Relaxed structures from a DFT study of an adlayer of NO on Si-terminated HfSi(210) (axes b < c < a)

They can include metastable forms and reference structures, such as a clean host or a free molecule. Learned potentials proposed many of the starting structures, and made any amorphous part.

A slab (Hf24NOSi24), relaxed in rev-vdW-DF2 with the first 20 atoms held:
50
Lattice="11.48 0 0 -4.7718 9.3161 0 0 0 22.5" pbc="T T F"
Si 0.788 1.233 6
Si 4.815 4.577 6
Si -1.598 5.891 6
Si 2.429 9.235 6
Hf 9.566 1.217 6.156
Hf 3.223 2.393 6.156
Hf 7.18 5.875 6.156
Hf 0.837 7.051 6.156
Hf 6.514 2.595 6.669
Hf 0.172 3.771 6.669
Hf 4.129 7.253 6.669
Hf -2.214 8.428 6.669
Si 4.923 0.411 6.825
Si 8.95 3.754 6.825
Si 2.537 5.069 6.825
Si 6.564 8.412 6.825
Si 2.329 3.303 8.543
Si 7.395 4.618 8.543
Si -0.057 7.961 8.543
Si 5.009 9.276 8.543
Hf 0.749 1.11 8.748
Hf 4.685 4.623 8.744
Hf -1.65 5.772 8.758
Hf 2.3 9.275 8.756
Hf 4.028 1.332 9.248
Hf 9.176 2.491 9.243
Hf 1.637 6.007 9.241
Hf 6.792 7.145 9.245
Si 0.077 3.767 9.337
Si 6.448 2.528 9.355
Si 4.063 7.185 9.355
Si -2.308 8.42 9.38
Si -0.209 2.096 11.241
Hf 7.392 4.545 11.18
Hf -0.134 7.96 11.179
Hf 4.981 9.176 11.184
Hf 2.231 3.304 11.272
Si 4.99 3.331 11.284
Si -2.533 6.74 11.365
Si 2.572 7.971 11.365
Hf 6.816 1.249 11.621
Hf -0.779 4.759 11.618
Hf 4.366 5.893 11.617
Hf 1.599 0.127 11.798
Si 4.204 1.109 12.111
Si 9.055 2.571 12.067
Si 1.617 5.851 12.069
Si 6.646 7.191 12.07
N 2.686 1.853 12.779
O 1.95 0.941 13.61

A slab (Hf24NOSi24), relaxed in rev-vdW-DF2 with the first 20 atoms held:
50
Lattice="11.48 0 0 -4.7718 9.3161 0 0 0 22.5" pbc="T T F"
Si 0.788 1.233 6
Si 4.815 4.577 6
Si -1.598 5.891 6
Si 2.429 9.235 6
Hf 9.566 1.217 6.156
Hf 3.223 2.393 6.156
Hf 7.18 5.875 6.156
Hf 0.837 7.051 6.156
Hf 6.514 2.595 6.669
Hf 0.172 3.771 6.669
Hf 4.129 7.253 6.669
Hf -2.214 8.428 6.669
Si 4.923 0.411 6.825
Si 8.95 3.754 6.825
Si 2.537 5.069 6.825
Si 6.564 8.412 6.825
Si 2.329 3.303 8.543
Si 7.395 4.618 8.543
Si -0.057 7.961 8.543
Si 5.009 9.276 8.543
Hf 0.741 1.102 8.746
Hf 4.685 4.61 8.745
Hf -1.635 5.765 8.765
Hf 2.299 9.263 8.767
Hf 4.029 1.345 9.219
Hf 1.651 5.994 9.245
Hf 6.796 7.142 9.244
Si 6.467 2.517 9.346
Hf 9.186 2.485 9.25
Si -2.309 8.42 9.341
Si 0.086 3.757 9.351
Si 4.079 7.191 9.383
Si 5.013 3.279 11.231
Hf 7.419 4.527 11.183
Hf -0.151 8.059 11.19
Hf 5.009 9.191 11.189
Si -0.125 2.09 11.328
Hf 2.282 3.422 11.253
Si -2.521 6.76 11.341
Si 2.586 8 11.323
Hf 1.619 0.104 11.622
Hf 6.753 1.243 11.633
Hf -0.853 4.725 11.608
Hf 4.389 5.867 11.783
Si 4.011 1.225 12.059
Si 9.047 2.521 12.073
Si 1.409 6.009 12.097
Si 6.701 7.221 12.059
N 2.631 4.892 12.808
O 3.704 5.366 13.618

A slab (Hf24NOSi24), relaxed in rev-vdW-DF2 with the first 20 atoms held:
50
Lattice="11.48 0 0 -4.7718 9.3161 0 0 0 22.5" pbc="T T F"
Si 0.788 1.233 6
Si 4.815 4.577 6
Si -1.598 5.891 6
Si 2.429 9.235 6
Hf 9.566 1.217 6.156
Hf 3.223 2.393 6.156
Hf 7.18 5.875 6.156
Hf 0.837 7.051 6.156
Hf 6.514 2.595 6.669
Hf 0.172 3.771 6.669
Hf 4.129 7.253 6.669
Hf -2.214 8.428 6.669
Si 4.923 0.411 6.825
Si 8.95 3.754 6.825
Si 2.537 5.069 6.825
Si 6.564 8.412 6.825
Si 2.329 3.303 8.543
Si 7.395 4.618 8.543
Si -0.057 7.961 8.543
Si 5.009 9.276 8.543
Hf 2.291 9.286 8.745
Hf 0.734 1.112 8.752
Hf 4.684 4.622 8.755
Hf -1.631 5.764 8.755
Hf 4.025 1.343 9.232
Hf 9.167 2.483 9.245
Hf 6.789 7.149 9.246
Hf 1.645 5.979 9.259
Si -2.318 8.431 9.338
Si 6.443 2.529 9.354
Si 0.074 3.749 9.362
Si 4.059 7.189 9.354
Hf 2.248 3.306 11.161
Hf 7.367 4.516 11.184
Si -2.609 6.74 11.243
Hf 4.995 9.205 11.182
Si 4.96 3.326 11.348
Si 2.598 7.971 11.262
Si -0.151 2.079 11.351
Hf -0.173 7.982 11.386
Hf 1.598 0.098 11.622
Hf 6.753 1.243 11.618
Hf 4.41 5.907 11.633
Hf -0.785 4.778 11.681
Si 3.978 1.246 12.051
Si 9.034 2.546 12.078
Si 1.818 5.726 12.149
Si 6.654 7.236 12.066
N 0.214 6.256 12.808
O 0.007 7.52 13.388

A slab (Hf24N4O4Si24), relaxed in rev-vdW-DF2 with the first 20 atoms held:
56
Lattice="11.48 0 0 -4.7718 9.3161 0 0 0 22.5" pbc="T T F"
Si 0.788 1.233 6
Si 4.815 4.577 6
Si -1.598 5.891 6
Si 2.429 9.235 6
Hf 9.566 1.217 6.156
Hf 3.223 2.393 6.156
Hf 7.18 5.875 6.156
Hf 0.837 7.051 6.156
Hf 6.514 2.595 6.669
Hf 0.172 3.771 6.669
Hf 4.129 7.253 6.669
Hf -2.214 8.428 6.669
Si 4.923 0.411 6.825
Si 8.95 3.754 6.825
Si 2.537 5.069 6.825
Si 6.564 8.412 6.825
Si 2.329 3.303 8.543
Si 7.395 4.618 8.543
Si -0.057 7.961 8.543
Si 5.009 9.276 8.543
Hf 0.746 1.117 8.734
Hf 4.697 4.619 8.728
Hf -1.64 5.775 8.734
Hf 2.311 9.277 8.728
Hf 4.032 1.351 9.23
Hf 9.194 2.483 9.233
Hf 1.646 6.009 9.23
Hf 6.808 7.141 9.233
Si 6.47 2.517 9.363
Si 0.078 3.786 9.361
Si 4.084 7.175 9.363
Si -2.308 8.444 9.361
Si -0.162 2.166 11.19
Si 5.014 3.263 11.181
Si -2.548 6.824 11.19
Si 2.628 7.922 11.181
Hf 4.978 9.221 11.25
Hf 2.263 3.316 11.251
Hf 7.364 4.563 11.25
Hf -0.123 7.974 11.25
Hf 1.676 0.212 11.783
Hf 6.89 1.238 11.777
Hf -0.71 4.87 11.783
Hf 4.504 5.896 11.777
Si 4.236 1.136 12.142
Si 9.135 2.778 12.146
Si 1.85 5.794 12.142
Si 6.749 7.436 12.146
N 8.869 1.101 12.792
N 2.72 1.901 12.791
N 6.483 5.759 12.792
N 0.334 6.559 12.791
O 1.961 1.015 13.615
O 7.704 0.996 13.612
O -0.425 5.673 13.615
O 5.318 5.654 13.612

A slab (Hf24N4O4Si24), relaxed in rev-vdW-DF2 with the first 20 atoms held:
56
Lattice="11.48 0 0 -4.7718 9.3161 0 0 0 22.5" pbc="T T F"
Si 0.788 1.233 6
Si 4.815 4.577 6
Si -1.598 5.891 6
Si 2.429 9.235 6
Hf 9.566 1.217 6.156
Hf 3.223 2.393 6.156
Hf 7.18 5.875 6.156
Hf 0.837 7.051 6.156
Hf 6.514 2.595 6.669
Hf 0.172 3.771 6.669
Hf 4.129 7.253 6.669
Hf -2.214 8.428 6.669
Si 4.923 0.411 6.825
Si 8.95 3.754 6.825
Si 2.537 5.069 6.825
Si 6.564 8.412 6.825
Si 2.329 3.303 8.543
Si 7.395 4.618 8.543
Si -0.057 7.961 8.543
Si 5.009 9.276 8.543
Hf 0.75 1.109 8.729
Hf 4.694 4.623 8.724
Hf -1.63 5.773 8.74
Hf 2.306 9.283 8.731
Hf 4.03 1.343 9.226
Hf 9.186 2.479 9.229
Hf 1.648 5.998 9.234
Hf 6.804 7.139 9.234
Si 0.075 3.772 9.34
Si 6.462 2.519 9.364
Si 4.08 7.177 9.368
Si -2.319 8.443 9.364
Si -0.169 2.151 11.171
Hf 2.255 3.307 11.238
Si 5.004 3.289 11.164
Hf 7.36 4.57 11.249
Si -2.557 6.8 11.202
Si 2.616 7.907 11.175
Hf -0.136 7.984 11.348
Hf 4.962 9.224 11.254
Hf -0.71 4.856 11.664
Hf 1.655 0.218 11.78
Hf 6.888 1.252 11.782
Hf 4.487 5.901 11.797
Si 4.218 1.212 12.123
Si 9.131 2.793 12.138
Si 6.734 7.445 12.132
Si 1.852 5.743 12.192
N 8.864 1.118 12.793
N 2.686 1.918 12.797
N 6.471 5.774 12.789
N 0.248 6.303 12.828
O 0.07 7.583 13.359
O 1.954 1.008 13.617
O 7.695 1.025 13.616
O 5.317 5.671 13.625

A slab (Hf24N4O4Si24), relaxed in rev-vdW-DF2 with the first 20 atoms held:
56
Lattice="11.48 0 0 -4.7718 9.3161 0 0 0 22.5" pbc="T T F"
Si 0.788 1.233 6
Si 4.815 4.577 6
Si -1.598 5.891 6
Si 2.429 9.235 6
Hf 9.566 1.217 6.156
Hf 3.223 2.393 6.156
Hf 7.18 5.875 6.156
Hf 0.837 7.051 6.156
Hf 6.514 2.595 6.669
Hf 0.172 3.771 6.669
Hf 4.129 7.253 6.669
Hf -2.214 8.428 6.669
Si 4.923 0.411 6.825
Si 8.95 3.754 6.825
Si 2.537 5.069 6.825
Si 6.564 8.412 6.825
Si 2.329 3.303 8.543
Si 7.395 4.618 8.543
Si -0.057 7.961 8.543
Si 5.009 9.276 8.543
Hf 0.747 1.107 8.722
Hf 4.688 4.594 8.738
Hf -1.639 5.782 8.738
Hf 2.313 9.258 8.736
Hf 4.031 1.339 9.23
Hf 9.192 2.499 9.242
Hf 6.815 7.141 9.226
Si 0.077 3.785 9.347
Hf 1.644 6.007 9.253
Si -2.308 8.446 9.342
Si 6.48 2.498 9.364
Si 4.101 7.161 9.364
Si -0.138 2.177 11.171
Si 5.082 3.262 11.184
Hf 7.424 4.558 11.177
Si -2.573 6.817 11.2
Hf -0.162 8.021 11.229
Si 2.649 7.981 11.192
Hf 5.037 9.194 11.269
Hf 2.314 3.388 11.366
Hf 1.658 0.166 11.771
Hf 6.91 1.25 11.806
Hf -0.751 4.89 11.756
Hf 4.508 5.871 11.756
Si 4.233 1.154 12.135
Si 9.154 2.767 12.124
Si 1.694 6.004 12.055
Si 6.738 7.235 12.098
N 8.909 1.099 12.79
N 2.692 1.842 12.778
N 2.8 4.898 12.83
N 0.215 6.625 12.82
O 1.933 0.973 13.61
O 7.751 1 13.624
O 3.919 5.28 13.609
O -0.497 5.661 13.602

A slab (Hf24N6O6Si24), relaxed in rev-vdW-DF2 with the first 20 atoms held:
60
Lattice="11.48 0 0 -4.7718 9.3161 0 0 0 22.5" pbc="T T F"
Si 0.788 1.233 6
Si 4.815 4.577 6
Si -1.598 5.891 6
Si 2.429 9.235 6
Hf 9.566 1.217 6.156
Hf 3.223 2.393 6.156
Hf 7.18 5.875 6.156
Hf 0.837 7.051 6.156
Hf 6.514 2.595 6.669
Hf 0.172 3.771 6.669
Hf 4.129 7.253 6.669
Hf -2.214 8.428 6.669
Si 4.923 0.411 6.825
Si 8.95 3.754 6.825
Si 2.537 5.069 6.825
Si 6.564 8.412 6.825
Si 2.329 3.303 8.543
Si 7.395 4.618 8.543
Si -0.057 7.961 8.543
Si 5.009 9.276 8.543
Hf 0.714 1.135 8.747
Hf 4.692 4.625 8.698
Hf -1.672 5.793 8.747
Hf 2.306 9.283 8.698
Hf 4.055 1.35 9.224
Hf 9.191 2.476 9.231
Hf 1.669 6.008 9.224
Hf 6.805 7.134 9.231
Si 6.486 2.507 9.318
Si 4.1 7.165 9.318
Si 0.055 3.854 9.389
Si -2.331 8.512 9.389
Si 5.069 3.272 11.078
Si 2.683 7.929 11.078
Si -0.08 2.208 11.151
Si -2.466 6.866 11.152
Hf 2.31 3.42 11.323
Hf 7.492 4.471 11.324
Hf -0.076 8.078 11.323
Hf 5.106 9.13 11.324
Hf 6.911 1.195 11.722
Hf 4.526 5.854 11.723
Hf 1.673 0.293 11.942
Hf -0.713 4.951 11.942
Si 9.239 2.478 12.014
Si 6.853 7.136 12.015
Si 4.304 1.262 12.12
Si 1.918 5.92 12.12
N 8.815 0.955 12.791
N 2.76 1.84 12.81
N 8.961 3.995 12.802
N 6.429 5.612 12.792
N 0.374 6.498 12.811
N 6.574 8.654 12.803
O 2.56 3.093 13.37
O 0.173 7.751 13.37
O 7.64 0.92 13.59
O 5.254 5.576 13.589
O -1.649 4.653 13.699
O -4.036 9.313 13.699

A slab (Hf24N6O6Si24), relaxed in rev-vdW-DF2 with the first 20 atoms held:
60
Lattice="11.48 0 0 -4.7718 9.3161 0 0 0 22.5" pbc="T T F"
Si 0.788 1.233 6
Si 4.815 4.577 6
Si -1.598 5.891 6
Si 2.429 9.235 6
Hf 9.566 1.217 6.156
Hf 3.223 2.393 6.156
Hf 7.18 5.875 6.156
Hf 0.837 7.051 6.156
Hf 6.514 2.595 6.669
Hf 0.172 3.771 6.669
Hf 4.129 7.253 6.669
Hf -2.214 8.428 6.669
Si 4.923 0.411 6.825
Si 8.95 3.754 6.825
Si 2.537 5.069 6.825
Si 6.564 8.412 6.825
Si 2.329 3.303 8.543
Si 7.395 4.618 8.543
Si -0.057 7.961 8.543
Si 5.009 9.276 8.543
Hf 0.722 1.138 8.727
Hf 4.683 4.599 8.742
Hf -1.669 5.783 8.737
Hf 2.301 9.284 8.699
Hf 4.062 1.363 9.209
Hf 9.18 2.472 9.21
Hf 1.657 6.001 9.224
Si 6.487 2.501 9.316
Hf 6.83 7.156 9.253
Si -2.301 8.514 9.343
Si 0.044 3.828 9.394
Si 4.137 7.128 9.373
Si 5.065 3.253 11.133
Si -2.458 6.867 11.123
Si 2.717 8.02 11.084
Si -0.037 2.189 11.159
Hf 2.334 3.456 11.286
Hf 7.517 4.458 11.303
Hf -0.115 8.189 11.328
Hf 5.158 9.149 11.379
Hf 6.831 1.226 11.746
Hf 1.716 0.266 11.768
Si 1.75 6.131 11.889
Si 9.242 2.44 11.981
Hf -0.725 4.939 11.961
Hf 4.556 5.762 12.014
Si 6.911 7.218 12.045
Si 4.074 1.388 12.117
N 8.785 0.929 12.793
N 8.974 3.958 12.782
N 2.803 5.04 12.843
N 6.582 5.668 12.786
N 0.292 6.573 12.757
N 6.666 8.739 12.858
O 1.854 4.067 13.236
O 0.064 7.815 13.36
O 0.913 0.136 13.622
O 7.617 0.98 13.596
O -1.65 4.584 13.713
O 5.535 5.519 13.74

A slab (Hf24N6O6Si24), relaxed in rev-vdW-DF2 with the first 20 atoms held:
60
Lattice="11.48 0 0 -4.7718 9.3161 0 0 0 22.5" pbc="T T F"
Si 0.788 1.233 6
Si 4.815 4.577 6
Si -1.598 5.891 6
Si 2.429 9.235 6
Hf 9.566 1.217 6.156
Hf 3.223 2.393 6.156
Hf 7.18 5.875 6.156
Hf 0.837 7.051 6.156
Hf 6.514 2.595 6.669
Hf 0.172 3.771 6.669
Hf 4.129 7.253 6.669
Hf -2.214 8.428 6.669
Si 4.923 0.411 6.825
Si 8.95 3.754 6.825
Si 2.537 5.069 6.825
Si 6.564 8.412 6.825
Si 2.329 3.303 8.543
Si 7.395 4.618 8.543
Si -0.057 7.961 8.543
Si 5.009 9.276 8.543
Hf 0.714 1.129 8.743
Hf 4.69 4.629 8.707
Hf -1.662 5.786 8.724
Hf 2.302 9.279 8.701
Hf 4.043 1.345 9.219
Hf 9.172 2.466 9.223
Hf 1.671 6.016 9.219
Si 6.465 2.509 9.321
Si 4.104 7.171 9.337
Hf 6.813 7.152 9.259
Si 0.047 3.855 9.378
Si -2.318 8.492 9.353
Si -0.117 2.233 11.11
Si 5.035 3.263 11.087
Si -2.486 6.826 11.084
Si 2.661 7.932 11.087
Hf 2.28 3.385 11.347
Hf 7.469 4.497 11.334
Hf -0.102 8.064 11.311
Hf 5.068 9.128 11.331
Hf 6.863 1.194 11.715
Hf 1.657 0.233 11.814
Hf 4.498 5.881 11.75
Hf -0.734 4.949 11.933
Si 9.203 2.477 12.022
Si 1.897 5.9 12.112
Si 6.825 7.158 12.139
Si 4.254 1.24 12.152
N 8.761 0.951 12.795
N 2.685 1.769 12.819
N 8.941 4.001 12.8
N 6.384 5.553 12.793
N 0.351 6.488 12.801
O 11.323 0.191 12.939
N -4.038 8.353 13.268
O 2.436 3.031 13.376
O 0.175 7.74 13.36
O 7.578 0.966 13.585
O 5.23 5.509 13.608
O -1.661 4.649 13.694

A slab (Hf24N6O6Si24), relaxed in rev-vdW-DF2 with the first 20 atoms held:
60
Lattice="11.48 0 0 -4.7718 9.3161 0 0 0 22.5" pbc="T T F"
Si 0.788 1.233 6
Si 4.815 4.577 6
Si -1.598 5.891 6
Si 2.429 9.235 6
Hf 9.566 1.217 6.156
Hf 3.223 2.393 6.156
Hf 7.18 5.875 6.156
Hf 0.837 7.051 6.156
Hf 6.514 2.595 6.669
Hf 0.172 3.771 6.669
Hf 4.129 7.253 6.669
Hf -2.214 8.428 6.669
Si 4.923 0.411 6.825
Si 8.95 3.754 6.825
Si 2.537 5.069 6.825
Si 6.564 8.412 6.825
Si 2.329 3.303 8.543
Si 7.395 4.618 8.543
Si -0.057 7.961 8.543
Si 5.009 9.276 8.543
Hf 0.716 1.141 8.729
Hf 4.69 4.613 8.707
Hf 2.302 9.296 8.704
Hf -1.667 5.797 8.766
Hf 4.052 1.352 9.2
Hf 9.17 2.479 9.224
Hf 1.686 5.998 9.241
Hf 6.811 7.152 9.228
Si 6.463 2.506 9.316
Si 4.098 7.166 9.325
Si -2.323 8.504 9.376
Si 0.055 3.878 9.467
Si -0.152 2.133 11.106
Si 5 3.251 11.129
Si 2.638 7.877 11.062
Si -2.49 6.85 11.166
Hf 2.275 3.349 11.338
Hf 7.436 4.474 11.316
Hf -0.099 8.079 11.302
Hf 5.059 9.125 11.363
Hf 6.803 1.172 11.71
Hf 1.637 0.25 11.811
Hf 4.433 5.86 11.753
Si 4.081 1.284 12.03
Si 9.186 2.479 12.009
Si 6.827 7.152 12.022
Hf -0.654 4.875 12.155
N 8.734 0.959 12.781
N 8.891 4.014 12.782
N 6.392 5.61 12.772
Si 2.047 5.734 12.845
N 0.427 6.536 12.809
N 6.554 8.662 12.835
N 1.165 4.219 13.15
O 1.909 3.051 13.328
O 0.274 7.842 13.287
O 0.801 0.022 13.633
O 7.549 0.947 13.572
O 5.249 5.599 13.599
O -1.866 4.699 13.774

A slab (Hf24N7O7Si24), relaxed in rev-vdW-DF2 with the first 20 atoms held:
62
Lattice="11.48 0 0 -4.7718 9.3161 0 0 0 22.5" pbc="T T F"
Si 0.788 1.233 6
Si 4.815 4.577 6
Si -1.598 5.891 6
Si 2.429 9.235 6
Hf 9.566 1.217 6.156
Hf 3.223 2.393 6.156
Hf 7.18 5.875 6.156
Hf 0.837 7.051 6.156
Hf 6.514 2.595 6.669
Hf 0.172 3.771 6.669
Hf 4.129 7.253 6.669
Hf -2.214 8.428 6.669
Si 4.923 0.411 6.825
Si 8.95 3.754 6.825
Si 2.537 5.069 6.825
Si 6.564 8.412 6.825
Si 2.329 3.303 8.543
Si 7.395 4.618 8.543
Si -0.057 7.961 8.543
Si 5.009 9.276 8.543
Hf 0.712 1.125 8.715
Hf 4.702 4.617 8.706
Hf -1.663 5.788 8.724
Hf 2.3 9.27 8.72
Hf 4.032 1.355 9.239
Hf 1.67 6.007 9.231
Hf 6.819 7.143 9.214
Si 6.477 2.477 9.303
Hf 9.171 2.484 9.267
Si 4.109 7.155 9.301
Si 0.059 3.86 9.357
Si -2.338 8.504 9.365
Si 4.932 3.386 11.045
Si -0.088 2.195 11.076
Si 2.688 7.911 11.059
Si -2.401 6.885 11.153
Hf 2.249 3.464 11.277
Hf 5.146 9.086 11.263
Hf 7.498 4.406 11.439
Hf -0.013 8.108 11.563
Hf 4.538 5.942 11.738
Hf 1.607 0.293 11.925
Hf 6.989 1.191 11.946
Si 4.035 1.413 11.946
Hf -0.682 4.907 11.923
Si 9.344 2.475 12.049
Si 6.916 7.156 11.992
Si 1.961 5.916 12.142
N 6.185 3.05 12.218
O 5.18 0.573 12.769
N 8.971 0.932 12.775
N 2.587 1.905 12.8
N 9.049 3.999 12.836
N 6.45 5.678 12.791
N 0.408 6.378 12.85
N 6.563 8.651 12.789
O 2.296 3.128 13.368
O 0.154 7.556 13.529
O 5.294 5.694 13.603
O 0.669 0.041 13.691
O 7.906 0.672 13.67
O -1.555 4.654 13.727

A slab (Hf24N7O7Si24), relaxed in rev-vdW-DF2 with the first 20 atoms held:
62
Lattice="11.48 0 0 -4.7718 9.3161 0 0 0 22.5" pbc="T T F"
Si 0.788 1.233 6
Si 4.815 4.577 6
Si -1.598 5.891 6
Si 2.429 9.235 6
Hf 9.566 1.217 6.156
Hf 3.223 2.393 6.156
Hf 7.18 5.875 6.156
Hf 0.837 7.051 6.156
Hf 6.514 2.595 6.669
Hf 0.172 3.771 6.669
Hf 4.129 7.253 6.669
Hf -2.214 8.428 6.669
Si 4.923 0.411 6.825
Si 8.95 3.754 6.825
Si 2.537 5.069 6.825
Si 6.564 8.412 6.825
Si 2.329 3.303 8.543
Si 7.395 4.618 8.543
Si -0.057 7.961 8.543
Si 5.009 9.276 8.543
Hf 0.727 1.13 8.7
Hf -1.66 5.77 8.703
Hf 2.295 9.266 8.718
Hf 4.69 4.587 8.772
Hf 4.039 1.361 9.193
Hf 1.663 6.014 9.214
Hf 6.851 7.169 9.239
Si 6.481 2.476 9.319
Hf 9.174 2.48 9.251
Si -2.289 8.504 9.316
Si 0.053 3.838 9.361
Si 4.149 7.119 9.366
Si 0.013 2.204 11.112
Si 4.945 3.271 11.08
Si -2.41 6.881 11.103
Si 2.751 8.019 11.093
Hf 2.336 3.517 11.277
Hf 5.221 9.122 11.309
Hf 7.536 4.425 11.389
Hf -0.091 8.268 11.56
Hf 1.643 0.224 11.699
Hf -0.684 4.92 11.925
Si 1.768 6.15 11.887
Hf 6.966 1.241 12.021
Si 9.389 2.474 12.005
Hf 4.546 5.815 12.017
Si 6.952 7.217 12.02
Si 3.77 1.482 12.17
N 6.227 3.113 12.241
O 5.129 0.687 12.755
N 8.983 0.955 12.781
N 9.07 3.992 12.8
N 6.59 5.712 12.793
N 0.301 6.501 12.762
N 6.665 8.713 12.847
N 2.814 5.074 12.863
O 1.862 4.118 13.252
O 0.037 7.636 13.513
O 0.878 0.164 13.586
O 7.942 0.775 13.726
O -1.569 4.648 13.721
O 5.548 5.659 13.745

A slab (Hf24N7O7Si24), relaxed in rev-vdW-DF2 with the first 20 atoms held:
62
Lattice="11.48 0 0 -4.7718 9.3161 0 0 0 22.5" pbc="T T F"
Si 0.788 1.233 6
Si 4.815 4.577 6
Si -1.598 5.891 6
Si 2.429 9.235 6
Hf 9.566 1.217 6.156
Hf 3.223 2.393 6.156
Hf 7.18 5.875 6.156
Hf 0.837 7.051 6.156
Hf 6.514 2.595 6.669
Hf 0.172 3.771 6.669
Hf 4.129 7.253 6.669
Hf -2.214 8.428 6.669
Si 4.923 0.411 6.825
Si 8.95 3.754 6.825
Si 2.537 5.069 6.825
Si 6.564 8.412 6.825
Si 2.329 3.303 8.543
Si 7.395 4.618 8.543
Si -0.057 7.961 8.543
Si 5.009 9.276 8.543
Hf 0.713 1.117 8.735
Hf 4.692 4.634 8.674
Hf -1.655 5.785 8.717
Hf 2.302 9.257 8.697
Hf 9.157 2.469 9.242
Hf 1.651 6.003 9.213
Hf 4.039 1.34 9.261
Si 6.469 2.488 9.31
Si 4.096 7.149 9.326
Hf 6.814 7.155 9.262
Si 0.037 3.848 9.378
Si -2.321 8.476 9.354
Si 4.795 3.348 10.928
Si -0.153 2.188 11.076
Si -2.515 6.765 11.083
Si 2.635 7.892 11.061
Hf -0.148 8.04 11.294
Hf 5.087 9.048 11.281
Hf 2.18 3.363 11.366
Hf 7.441 4.406 11.483
Hf 1.576 0.162 11.825
Hf 6.906 1.146 11.84
Hf 4.445 5.905 11.757
Hf -0.767 4.934 11.959
Si 4.073 1.236 12.135
Si 9.259 2.417 12.056
Si 1.853 5.888 12.133
Si 6.822 7.13 12.14
N 5.921 3 12.255
N 8.841 0.856 12.753
N 6.328 5.576 12.801
N 0.308 6.512 12.807
N 2.535 1.717 12.857
N 8.972 3.918 12.876
O 11.287 0.101 12.959
O 5.335 1.941 13.163
N -4.052 8.288 13.31
O 2.288 2.996 13.387
O 0.132 7.768 13.357
O 7.737 0.727 13.622
O 5.183 5.557 13.622
O -1.618 4.585 13.749

A slab (Hf24N7O7Si24), relaxed in rev-vdW-DF2 with the first 20 atoms held:
62
Lattice="11.48 0 0 -4.7718 9.3161 0 0 0 22.5" pbc="T T F"
Si 0.788 1.233 6
Si 4.815 4.577 6
Si -1.598 5.891 6
Si 2.429 9.235 6
Hf 9.566 1.217 6.156
Hf 3.223 2.393 6.156
Hf 7.18 5.875 6.156
Hf 0.837 7.051 6.156
Hf 6.514 2.595 6.669
Hf 0.172 3.771 6.669
Hf 4.129 7.253 6.669
Hf -2.214 8.428 6.669
Si 4.923 0.411 6.825
Si 8.95 3.754 6.825
Si 2.537 5.069 6.825
Si 6.564 8.412 6.825
Si 2.329 3.303 8.543
Si 7.395 4.618 8.543
Si -0.057 7.961 8.543
Si 5.009 9.276 8.543
Hf 0.724 1.137 8.723
Hf 2.303 9.283 8.716
Hf 4.714 4.56 8.762
Hf -1.662 5.793 8.755
Hf 4.059 1.333 9.226
Hf 9.204 2.494 9.196
Hf 1.678 6.005 9.228
Hf 6.803 7.148 9.228
Si 4.094 7.143 9.32
Si -2.336 8.485 9.349
Si 6.511 2.459 9.351
Si 0.07 3.891 9.485
Si 2.623 7.889 11.035
Si -0.14 2.149 11.095
Si -2.534 6.852 11.135
Si 4.89 3.17 11.161
Hf -0.166 8.062 11.195
Hf 2.224 3.38 11.408
Hf 7.359 4.379 11.358
Hf 5.019 9.137 11.357
Hf 1.487 0.156 11.739
Hf 4.408 5.859 11.729
Si 9.164 2.501 11.907
N 6.382 2.692 11.993
Si 6.766 7.136 12.022
Si 3.762 1.218 12.241
Hf -0.651 4.981 12.245
N 8.73 1.033 12.725
N 8.969 4.057 12.696
Hf 6.494 0.778 12.845
N 6.349 5.597 12.776
Si 2.048 5.877 12.787
N 0.474 6.745 12.833
N 6.473 8.631 12.858
N 1.164 4.386 13.178
O 0.448 8.125 13.215
O 1.922 3.243 13.418
O 0.734 0.031 13.614
O 4.724 1.326 13.58
O 5.204 5.611 13.597
O -1.888 4.672 13.815
O 8.121 0.877 14.014

A slab (Hf24N8O8Si24), relaxed in rev-vdW-DF2 with the first 20 atoms held:
64
Lattice="11.48 0 0 -4.7718 9.3161 0 0 0 22.5" pbc="T T F"
Si 0.788 1.233 6
Si 4.815 4.577 6
Si -1.598 5.891 6
Si 2.429 9.235 6
Hf 9.566 1.217 6.156
Hf 3.223 2.393 6.156
Hf 7.18 5.875 6.156
Hf 0.837 7.051 6.156
Hf 6.514 2.595 6.669
Hf 0.172 3.771 6.669
Hf 4.129 7.253 6.669
Hf -2.214 8.428 6.669
Si 4.923 0.411 6.825
Si 8.95 3.754 6.825
Si 2.537 5.069 6.825
Si 6.564 8.412 6.825
Si 2.329 3.303 8.543
Si 7.395 4.618 8.543
Si -0.057 7.961 8.543
Si 5.009 9.276 8.543
Hf 0.719 1.138 8.716
Hf 4.685 4.603 8.718
Hf -1.667 5.782 8.722
Hf 2.316 9.236 8.834
Hf 1.656 6.052 9.093
Hf 4.029 1.361 9.172
Hf 9.177 2.491 9.22
Hf 6.855 7.155 9.233
Si 6.465 2.482 9.309
Si 4.132 7.114 9.328
Si -2.303 8.503 9.336
Si 0.061 3.924 9.479
Si 4.898 3.376 11.066
Si 0.061 2.255 11.158
Si -2.373 6.879 11.159
Si 2.494 7.664 11.16
Hf 5.053 8.962 11.326
Hf 2.307 3.756 11.354
Hf -0.102 8.287 11.388
Hf 7.521 4.468 11.481
Hf 1.579 0.202 11.723
Hf 6.902 1.224 11.938
Si 9.405 2.51 11.922
Si 6.889 7.116 11.931
Si 3.76 1.476 12.03
N 3.999 7.339 12.055
N 6.191 3.116 12.196
O 5.087 0.651 12.71
N 8.921 1.004 12.678
Hf -0.698 5.17 12.804
N 6.344 5.73 12.806
N 6.603 8.641 12.76
N 9.031 3.92 12.87
N 1.519 5.205 12.897
O 2.753 4.458 13.295
Si 1.612 6.969 13.326
N -0.075 7.287 13.281
Hf 4.263 5.973 13.547
O 0.792 0.037 13.592
O 7.9 0.862 13.659
O -1.768 4.088 14.113
O -0.996 6.595 14.134
O 6.103 5.674 14.245
O 2.743 6.954 14.488
